Relaxed structures from a DFT study of In on P's site at the P core of the perfect 60° dislocation in InP (F-43m)

They can include metastable forms and reference structures, such as a clean host or a free molecule. Learned potentials proposed many of the starting structures, and made any amorphous part.

Carriers that the clean core traps (288 In and 288 P atoms, charge +1, net moment 1 μB), relaxed in r2SCAN:
576
Lattice="19.6787 -20.5315 -0.9592 23.5939 20.5315 0.4259 0 0 16.707" pbc="T T T"
P 23.931 -3.846 -0.058
In 19.055 -2.973 -0.063
In 26.343 -2.988 -0.052
P 16.713 -3.879 0.043
P 21.712 -7.254 0.126
P 29.09 -7.188 0.142
In 24.118 -6.407 0.094
P 31.575 -3.566 0.095
P 21.515 -17.532 0.207
In 23.969 -16.653 0.198
P 24.137 -14.088 0.223
In 26.581 -13.255 0.229
P 26.643 -10.669 0.194
In 21.778 -9.815 0.2
In 29.077 -9.801 0.221
In 16.909 -6.419 0.208
In 31.517 -6.222 0.195
P 11.418 -0.638 0.242
In 16.81 -16.684 0.268
P 16.953 -14.13 0.335
In 19.345 -13.24 0.262
P 19.379 -10.683 0.261
In 14.626 -9.857 0.393
P 14.556 -7.327 0.401
In 12.063 -3.091 0.445
In 34.203 -2.891 0.41
P 12.246 -10.715 0.533
In 9.822 -6.62 0.641
P 42.137 -0.466 0.58
In 37.475 0.436 0.615
P 35.002 -0.414 0.695
P 7.409 -7.334 0.764
P 9.803 -4.129 0.801
P 38.004 2.956 0.769
In 5.351 -2.935 0.927
In 33.45 4.065 0.942
In 35.859 7.3 0.889
P 33.442 6.571 1.001
P 6.043 -0.45 1.138
In 1.312 0.469 1.095
P 31.092 3.183 1.069
In 31.015 10.681 1.105
In 8.571 0.386 1.159
P 9.213 2.897 1.197
In 28.66 7.351 1.175
P 28.618 9.875 1.207
In 11.792 3.615 1.288
P 11.773 6.257 1.264
P 26.311 6.422 1.305
In 14.188 7.215 1.325
P 14.207 9.829 1.261
P 21.485 9.813 1.343
In 16.644 10.675 1.327
In 23.883 10.692 1.307
P 23.948 13.249 1.345
P 16.724 13.258 1.329
In 26.341 14.149 1.295
In 26.448 3.878 1.359
P 19.115 6.391 1.386
In 21.52 7.252 1.371
In 19.17 14.094 1.367
P 19.398 16.656 1.434
P 26.541 16.7 1.392
In 21.854 17.546 1.435
P 14.918 -0.551 1.5
P 16.857 2.959 1.452
P 24.107 2.959 1.472
In 19.266 3.828 1.477
In 17.264 0.409 1.64
P 22.16 -0.462 1.729
P 29.319 -0.419 1.717
In 24.526 0.427 1.715
P 20.281 -3.848 2.046
In 22.665 -2.988 2.006
In 31.423 0.857 2.022
P 27.678 -3.802 2.072
In 15.505 -3.006 2.114
In 30.119 -2.893 2.121
P 25.374 -7.243 2.194
In 20.49 -6.4 2.208
In 27.796 -6.38 2.212
P 17.937 -17.571 2.348
In 20.354 -16.659 2.302
P 20.523 -14.1 2.345
In 22.938 -13.23 2.312
P 22.991 -10.665 2.29
P 30.277 -10.722 2.323
In 25.412 -9.817 2.275
P 18.11 -7.272 2.298
P 32.729 -7.16 2.307
In 15.808 -13.243 2.433
In 18.191 -9.822 2.354
P 15.812 -10.704 2.468
In 13.364 -6.5 2.5
In 35.201 -6.387 2.455
P 13.23 -3.979 2.501
P 35.39 -3.809 2.506
In 11.049 -9.918 2.638
In 37.908 -2.992 2.568
P 11.014 -7.409 2.709
P 38.566 -0.486 2.697
In 41.018 0.431 2.677
In 34.049 0.681 2.824
In 6.281 -6.447 2.869
In 8.772 -3.18 2.917
In 36.951 3.918 2.87
P 6.372 -3.91 2.994
P 34.558 3.162 3.007
P 37.014 6.445 2.962
In 32.259 7.371 3.106
P 2.433 -0.428 3.183
In 4.89 0.473 3.201
P 5.472 2.997 3.245
In 29.917 4.046 3.17
P 29.868 6.554 3.25
P 32.218 9.883 3.177
P 9.549 -0.741 3.295
In 7.979 3.805 3.271
P 8.102 6.385 3.283
In 10.566 7.191 3.336
In 13.003 10.749 3.334
In 27.443 10.723 3.307
P 13.138 2.848 3.404
P 15.451 6.375 3.43
In 25.113 7.28 3.397
P 17.86 9.812 3.421
P 25.066 9.829 3.389
In 20.281 10.667 3.432
P 27.478 13.262 3.371
In 22.775 14.112 3.44
In 13.578 0.28 3.475
P 27.646 3.01 3.452
In 15.559 3.792 3.509
In 22.897 3.841 3.548
P 22.735 6.395 3.462
In 17.876 7.238 3.464
P 20.359 13.232 3.452
P 23.001 16.669 3.516
In 25.418 17.589 3.486
P 20.516 2.967 3.584
P 18.541 -0.456 3.768
P 25.759 -0.471 3.838
In 20.918 0.426 3.783
In 28.077 0.499 3.767
P 23.934 -3.847 4.119
In 19.055 -2.974 4.115
In 26.345 -2.989 4.125
P 16.709 -3.874 4.224
P 21.712 -7.255 4.303
P 29.09 -7.188 4.318
In 24.118 -6.408 4.271
P 31.575 -3.567 4.272
P 21.514 -17.532 4.386
In 16.809 -16.683 4.446
In 23.968 -16.652 4.376
P 24.136 -14.087 4.4
In 26.58 -13.254 4.407
In 19.345 -13.241 4.439
P 19.38 -10.684 4.438
P 26.643 -10.669 4.371
In 21.778 -9.816 4.378
In 29.077 -9.8 4.397
In 16.909 -6.417 4.386
In 31.517 -6.222 4.372
P 11.44 -0.67 4.413
P 16.952 -14.129 4.513
In 14.628 -9.867 4.568
P 14.56 -7.337 4.57
In 12.072 -3.124 4.608
In 34.203 -2.89 4.587
P 12.245 -10.717 4.71
In 9.823 -6.636 4.816
P 42.14 -0.466 4.76
In 37.473 0.436 4.792
P 7.407 -7.338 4.939
P 35 -0.414 4.872
P 38.003 2.956 4.946
P 9.806 -4.143 4.971
In 5.336 -2.938 5.089
In 33.45 4.063 5.118
In 35.859 7.298 5.065
P 31.092 3.181 5.246
P 33.442 6.569 5.178
P 6.001 -0.443 5.299
In 8.494 0.405 5.292
In 1.316 0.468 5.281
In 31.014 10.676 5.281
P 9.2 2.895 5.369
P 11.771 6.257 5.44
In 28.659 7.349 5.352
P 14.207 9.829 5.437
P 28.616 9.873 5.383
In 11.781 3.616 5.454
In 26.448 3.877 5.535
P 26.31 6.421 5.481
In 14.188 7.216 5.499
In 21.521 7.252 5.548
P 21.484 9.812 5.519
In 16.645 10.675 5.504
In 23.881 10.691 5.483
P 23.945 13.248 5.52
P 16.724 13.258 5.506
In 19.171 14.094 5.544
In 26.337 14.148 5.469
P 16.858 2.959 5.629
P 24.106 2.958 5.648
P 19.115 6.391 5.562
P 19.399 16.656 5.612
P 26.529 16.7 5.564
In 21.857 17.546 5.614
P 14.918 -0.541 5.692
In 19.269 3.828 5.654
In 17.277 0.41 5.816
P 22.161 -0.463 5.905
P 29.32 -0.42 5.894
In 24.526 0.427 5.891
P 20.283 -3.849 6.222
P 27.679 -3.803 6.249
In 22.666 -2.989 6.183
In 31.423 0.857 6.201
In 15.511 -3 6.3
In 30.12 -2.894 6.298
P 25.374 -7.243 6.371
In 20.491 -6.401 6.386
In 27.797 -6.38 6.389
P 17.937 -17.571 6.526
In 20.353 -16.658 6.48
P 20.523 -14.1 6.522
In 22.938 -13.23 6.489
P 22.991 -10.665 6.468
P 30.277 -10.72 6.499
In 18.191 -9.824 6.53
In 25.412 -9.817 6.452
P 18.111 -7.275 6.473
P 32.729 -7.159 6.484
In 15.808 -13.241 6.613
P 15.81 -10.702 6.649
In 35.202 -6.386 6.632
In 13.371 -6.529 6.673
P 13.243 -4.006 6.666
P 35.39 -3.808 6.683
In 37.908 -2.992 6.745
In 11.048 -9.924 6.815
P 11.014 -7.414 6.888
P 38.566 -0.485 6.874
In 41.017 0.432 6.855
In 6.269 -6.463 7.043
In 34.049 0.682 7.002
In 36.951 3.919 7.048
In 8.733 -3.238 7.077
P 37.014 6.445 7.139
P 6.334 -3.924 7.164
P 34.558 3.163 7.185
In 29.917 4.045 7.346
In 32.258 7.368 7.282
P 9.432 -0.759 7.412
P 2.447 -0.427 7.367
In 4.907 0.476 7.396
P 5.474 3 7.425
P 29.867 6.553 7.427
P 32.216 9.881 7.354
In 7.98 3.804 7.452
P 8.102 6.385 7.461
In 10.564 7.195 7.512
In 13.004 10.75 7.511
In 27.439 10.718 7.484
P 27.467 13.256 7.546
P 13.137 2.905 7.596
P 27.645 3.009 7.629
P 15.455 6.389 7.608
P 22.733 6.394 7.639
In 17.883 7.244 7.642
In 25.112 7.277 7.573
P 17.863 9.817 7.598
P 25.062 9.827 7.565
In 20.284 10.67 7.609
P 20.362 13.234 7.63
In 22.778 14.113 7.618
In 13.683 0.401 7.69
In 15.583 3.815 7.69
In 22.898 3.841 7.724
P 23.007 16.67 7.695
In 25.426 17.589 7.669
P 20.516 2.967 7.761
P 18.544 -0.457 7.947
In 28.076 0.498 7.944
P 25.758 -0.472 8.014
In 20.92 0.427 7.959
P 11.459 -0.838 8.108
P 23.934 -3.847 8.296
In 19.062 -2.973 8.292
In 26.345 -2.989 8.302
In 24.119 -6.408 8.448
P 16.719 -3.881 8.396
P 31.575 -3.566 8.449
P 26.643 -10.668 8.548
P 21.713 -7.255 8.48
P 29.09 -7.187 8.495
In 31.517 -6.222 8.549
P 21.515 -17.531 8.563
In 16.809 -16.682 8.623
In 23.968 -16.652 8.557
P 24.136 -14.087 8.578
In 26.581 -13.253 8.585
In 19.345 -13.24 8.616
P 19.38 -10.684 8.615
In 21.779 -9.816 8.555
In 29.077 -9.799 8.574
In 16.911 -6.425 8.562
P 16.952 -14.129 8.691
In 14.627 -9.861 8.751
P 14.556 -7.329 8.761
In 12.04 -3.243 8.778
In 34.203 -2.89 8.764
P 12.245 -10.716 8.888
P 42.141 -0.465 8.937
In 9.813 -6.653 8.995
P 35.001 -0.414 9.05
In 37.473 0.436 8.97
P 7.396 -7.344 9.116
P 38.003 2.957 9.123
P 9.753 -4.157 9.153
In 35.859 7.298 9.243
In 5.356 -2.936 9.282
In 33.45 4.064 9.295
P 31.092 3.183 9.423
P 33.441 6.57 9.356
P 6.062 -0.442 9.477
In 8.575 0.399 9.535
In 1.317 0.468 9.459
P 9.221 2.903 9.543
In 28.658 7.346 9.529
In 31.01 10.67 9.459
P 11.773 6.279 9.621
P 14.208 9.835 9.615
P 28.612 9.87 9.56
In 26.341 14.151 9.65
In 11.797 3.653 9.672
In 26.447 3.876 9.712
P 19.117 6.392 9.74
P 26.309 6.42 9.658
In 14.194 7.224 9.684
In 21.522 7.253 9.725
P 21.485 9.814 9.697
In 16.647 10.678 9.682
In 23.883 10.692 9.661
P 23.949 13.25 9.699
P 16.725 13.26 9.683
In 19.172 14.095 9.721
P 26.543 16.703 9.745
P 16.861 2.962 9.809
P 24.106 2.958 9.825
In 19.272 3.829 9.832
P 19.401 16.657 9.789
In 21.858 17.547 9.791
P 14.907 -0.539 9.859
In 17.271 0.413 9.988
P 22.161 -0.464 10.082
P 29.319 -0.42 10.071
In 24.526 0.427 10.069
P 20.283 -3.849 10.401
P 27.679 -3.803 10.426
In 22.667 -2.989 10.36
In 31.422 0.858 10.377
P 25.375 -7.244 10.548
In 15.5 -3.016 10.455
In 30.12 -2.893 10.475
P 22.992 -10.665 10.645
In 25.413 -9.817 10.63
In 20.491 -6.401 10.562
In 27.797 -6.38 10.566
P 17.937 -17.571 10.702
In 20.354 -16.658 10.657
P 20.524 -14.1 10.699
In 22.939 -13.23 10.667
P 30.277 -10.716 10.678
In 18.191 -9.824 10.708
P 18.111 -7.275 10.651
P 32.73 -7.158 10.661
In 15.807 -13.24 10.79
P 15.811 -10.701 10.828
In 35.202 -6.386 10.809
In 13.364 -6.499 10.862
P 13.221 -3.968 10.871
P 35.391 -3.808 10.86
In 37.909 -2.991 10.922
In 11.05 -9.918 10.993
In 41.019 0.432 11.032
P 11.014 -7.407 11.066
P 38.567 -0.485 11.051
In 6.279 -6.448 11.225
In 34.048 0.682 11.179
In 36.951 3.919 11.225
In 8.764 -3.184 11.284
P 37.014 6.446 11.317
P 6.365 -3.909 11.353
P 34.558 3.163 11.362
P 2.462 -0.428 11.535
In 29.917 4.047 11.524
In 32.259 7.372 11.46
P 32.218 9.885 11.531
P 9.541 -0.743 11.62
In 4.93 0.468 11.572
P 5.481 2.997 11.599
In 7.988 3.801 11.633
P 8.105 6.384 11.636
P 29.868 6.555 11.604
In 10.565 7.201 11.7
P 25.066 9.829 11.743
In 27.442 10.723 11.662
In 13.005 10.752 11.69
P 27.476 13.262 11.725
P 13.146 2.856 11.766
P 27.646 3.01 11.806
P 15.455 6.38 11.786
P 22.735 6.395 11.816
In 17.88 7.241 11.819
In 25.114 7.28 11.751
P 17.862 9.815 11.775
In 20.284 10.669 11.786
P 20.363 13.234 11.807
In 22.779 14.114 11.795
In 25.429 17.59 11.845
In 13.593 0.286 11.856
P 20.517 2.968 11.939
In 15.565 3.798 11.867
In 22.898 3.841 11.902
P 23.009 16.671 11.871
P 18.536 -0.455 12.121
In 20.915 0.426 12.133
In 28.076 0.499 12.121
P 25.759 -0.471 12.192
P 23.934 -3.847 12.474
In 19.051 -2.973 12.465
In 26.345 -2.988 12.479
In 24.119 -6.407 12.625
P 16.706 -3.876 12.568
P 31.575 -3.566 12.626
P 21.518 -17.533 12.738
In 23.973 -16.656 12.732
P 26.643 -10.671 12.725
In 21.779 -9.815 12.732
P 21.713 -7.255 12.657
P 29.09 -7.187 12.672
In 16.909 -6.419 12.737
In 31.517 -6.221 12.726
In 16.809 -16.682 12.799
P 24.138 -14.09 12.754
In 26.583 -13.257 12.762
In 19.345 -13.24 12.793
P 19.38 -10.683 12.792
In 29.076 -9.798 12.753
P 11.436 -0.642 12.756
P 16.952 -14.129 12.867
In 14.625 -9.855 12.926
P 14.554 -7.323 12.937
In 34.202 -2.89 12.94
In 12.059 -3.095 12.985
P 12.245 -10.714 13.066
P 42.148 -0.466 13.11
In 37.472 0.437 13.146
In 9.822 -6.624 13.173
P 35 -0.414 13.226
P 7.408 -7.333 13.295
P 9.802 -4.133 13.336
P 38.003 2.956 13.3
In 35.859 7.301 13.42
In 5.349 -2.934 13.462
In 33.45 4.065 13.472
P 33.442 6.571 13.533
In 1.329 0.466 13.629
P 31.092 3.183 13.6
In 31.015 10.681 13.636
P 6.05 -0.45 13.664
In 8.577 0.391 13.68
P 9.218 2.901 13.722
In 28.66 7.351 13.706
P 28.618 9.875 13.737
In 11.796 3.623 13.828
P 11.774 6.263 13.795
P 26.311 6.422 13.835
P 14.208 9.831 13.792
In 23.883 10.692 13.838
In 26.341 14.15 13.827
In 26.448 3.878 13.889
P 19.117 6.393 13.917
In 14.19 7.218 13.858
In 21.522 7.253 13.902
P 21.486 9.814 13.874
In 16.646 10.677 13.858
P 23.949 13.249 13.875
P 16.725 13.259 13.859
In 19.172 14.095 13.898
P 26.54 16.701 13.922
P 14.931 -0.545 14.035
P 16.861 2.962 13.984
P 24.107 2.959 14.002
In 19.269 3.831 14.009
P 19.402 16.657 13.965
In 21.86 17.547 13.967
P 29.32 -0.419 14.248
In 17.275 0.415 14.174
In 24.524 0.427 14.244
P 22.158 -0.462 14.257
In 22.663 -2.988 14.535
P 20.279 -3.848 14.574
P 27.679 -3.802 14.604
In 15.505 -3.008 14.644
In 31.422 0.858 14.555
P 25.374 -7.243 14.725
In 20.489 -6.4 14.738
In 27.796 -6.379 14.743
In 30.12 -2.893 14.652
In 20.355 -16.658 14.831
In 22.939 -13.23 14.842
P 22.992 -10.665 14.821
In 25.413 -9.817 14.805
P 18.11 -7.273 14.826
P 32.729 -7.159 14.838
P 17.938 -17.572 14.877
P 20.524 -14.1 14.875
P 30.277 -10.721 14.853
In 18.19 -9.822 14.884
In 15.807 -13.239 14.965
P 15.811 -10.701 15.001
In 13.362 -6.489 15.037
In 35.202 -6.387 14.985
P 13.226 -3.966 15.044
P 35.39 -3.808 15.036
In 37.908 -2.992 15.097
In 11.049 -9.913 15.17
P 11.014 -7.403 15.242
P 38.567 -0.486 15.225
In 41.019 0.431 15.203
In 6.281 -6.444 15.402
In 34.049 0.682 15.356
In 36.951 3.919 15.401
P 6.371 -3.908 15.528
In 8.769 -3.174 15.452
P 34.558 3.163 15.538
P 37.014 6.446 15.493
In 32.259 7.373 15.637
P 2.453 -0.428 15.717
In 4.922 0.463 15.748
In 29.917 4.048 15.701
P 32.218 9.886 15.708
P 9.529 -0.732 15.804
P 5.479 2.993 15.778
In 7.987 3.796 15.808
P 8.105 6.38 15.814
P 29.868 6.556 15.78
In 27.444 10.724 15.838
P 13.14 2.848 15.935
In 10.567 7.192 15.87
In 25.114 7.28 15.927
P 25.067 9.83 15.919
In 13.004 10.749 15.865
P 27.479 13.263 15.902
In 13.561 0.271 15.998
P 27.646 3.011 15.983
In 15.558 3.791 16.04
P 15.453 6.375 15.961
P 22.735 6.396 15.993
In 17.877 7.239 15.996
P 17.861 9.813 15.952
In 20.282 10.668 15.963
P 20.362 13.233 15.983
In 22.778 14.113 15.972
P 23.007 16.67 16.048
In 25.427 17.59 16.022
P 20.517 2.969 16.115
In 22.897 3.842 16.078
P 18.542 -0.455 16.303
In 20.917 0.427 16.313
In 28.075 0.5 16.297
P 25.757 -0.471 16.368
